Relaxed crystal structures

K2Sn2S5 (C2/c), relaxed in r2SCAN+rVV10:
{"group": "C2/c", "cell": {"a": 11.035, "b": 7.706, "c": 11.63, "beta": 108.18}, "sites": [["K", "8f", 0.2219, 0.1651, 0.3176], ["Sn", "8f", 0.0933, 0.3418, 0.9416], ["S", "4e", 0, 0.8236, 0.25], ["S", "8f", 0.0201, 0.3679, 0.1192], ["S", "8f", 0.1964, 0.0476, 0.0395]]}

Tl2Sn2S5 (C2/c), relaxed in r2SCAN+rVV10:
{"group": "C2/c", "cell": {"a": 11.127, "b": 7.659, "c": 11.555, "beta": 108.39}, "sites": [["Tl", "8f", 0.2205, 0.1736, 0.317], ["Sn", "8f", 0.0934, 0.3423, 0.941], ["S", "4e", 0, 0.826, 0.25], ["S", "8f", 0.0128, 0.3602, 0.1155], ["S", "8f", 0.1962, 0.0484, 0.0396]]}

Zn2Al2S5 (C2), relaxed in r2SCAN+rVV10:
{"group": "C2", "cell": {"a": 11.915, "b": 5.288, "c": 8.427, "beta": 136.34}, "sites": [["Zn", "4c", 0.792, 0, 0.3984], ["Al", "4c", 0.3979, 0.0252, 0.1938], ["S", "2b", 0, 0.2739, 0.5], ["S", "4c", 0.1934, 0.2566, 0.0877], ["S", "4c", 0.9087, 0.763, 0.7145]]}

Cu2Si2S5 (C2), relaxed in r2SCAN+rVV10:
{"group": "C2", "cell": {"a": 11.735, "b": 5.162, "c": 8.301, "beta": 138.81}, "sites": [["Cu", "4c", 0.797, 0, 0.3959], ["Si", "4c", 0.4024, 0.0324, 0.199], ["S", "2b", 0, 0.2847, 0.5], ["S", "4c", 0.1911, 0.2544, 0.0771], ["S", "4c", 0.9122, 0.7536, 0.7153]]}

Zn2Ga2S5 (P-4), relaxed in r2SCAN+rVV10:
{"group": "P-4", "cell": {"a": 8.358, "c": 5.271}, "sites": [["Ga", "4h", 0.1077, 0.2087, 0.7348], ["Zn", "4h", 0.5991, 0.7026, 0.2387], ["S", "1a", 0, 0, 0], ["S", "1d", 0.5, 0.5, 0.5], ["S", "4h", 0.0926, 0.6934, 0.49], ["S", "4h", 0.6033, 0.1895, 0.9958]]}

Cd2Al2S5 (P-4), relaxed in r2SCAN+rVV10:
{"group": "P-4", "cell": {"a": 8.747, "c": 5.429}, "sites": [["Al", "4h", 0.105, 0.1937, 0.7331], ["Cd", "4h", 0.5994, 0.7184, 0.2391], ["S", "1a", 0, 0, 0], ["S", "1d", 0.5, 0.5, 0.5], ["S", "4h", 0.0738, 0.7111, 0.4793], ["S", "4h", 0.6258, 0.176, 0.01]]}

Be2Ga2S5 (P-4), relaxed in r2SCAN+rVV10:
{"group": "P-4", "cell": {"a": 8.011, "c": 5.075}, "sites": [["Ga", "4h", 0.1109, 0.2219, 0.7387], ["Be", "4h", 0.5968, 0.6877, 0.2381], ["S", "1a", 0, 0, 0], ["S", "1d", 0.5, 0.5, 0.5], ["S", "4h", 0.1134, 0.6843, 0.5136], ["S", "4h", 0.5846, 0.2101, 0.9895]]}

Zn2In2S5 (R3m), relaxed in r2SCAN+rVV10:
{"group": "R3m", "cell": {"a": 3.865, "c": 45.107}, "sites": [["Zn", "3a", 0, 0, 0.6803], ["Zn", "3a", 0, 0, 0.0805], ["In", "3a", 0, 0, 0.8311], ["In", "3a", 0, 0, 0.5857], ["S", "3a", 0, 0, -0.0002], ["S", "3a", 0, 0, 0.7351], ["S", "3a", 0, 0, 0.1357], ["S", "3a", 0, 0, 0.5308], ["S", "3a", 0, 0, 0.2756]]}

Zn2Ga2S5 (C2), relaxed in r2SCAN+rVV10:
{"group": "C2", "cell": {"a": 11.919, "b": 5.281, "c": 8.431, "beta": 136.19}, "sites": [["Zn", "4c", 0.7924, 0, 0.3978], ["Ga", "4c", 0.3981, 0.0266, 0.1928], ["S", "2b", 0, 0.2689, 0.5], ["S", "4c", 0.1904, 0.2525, 0.0881], ["S", "4c", 0.9071, 0.767, 0.7147]]}
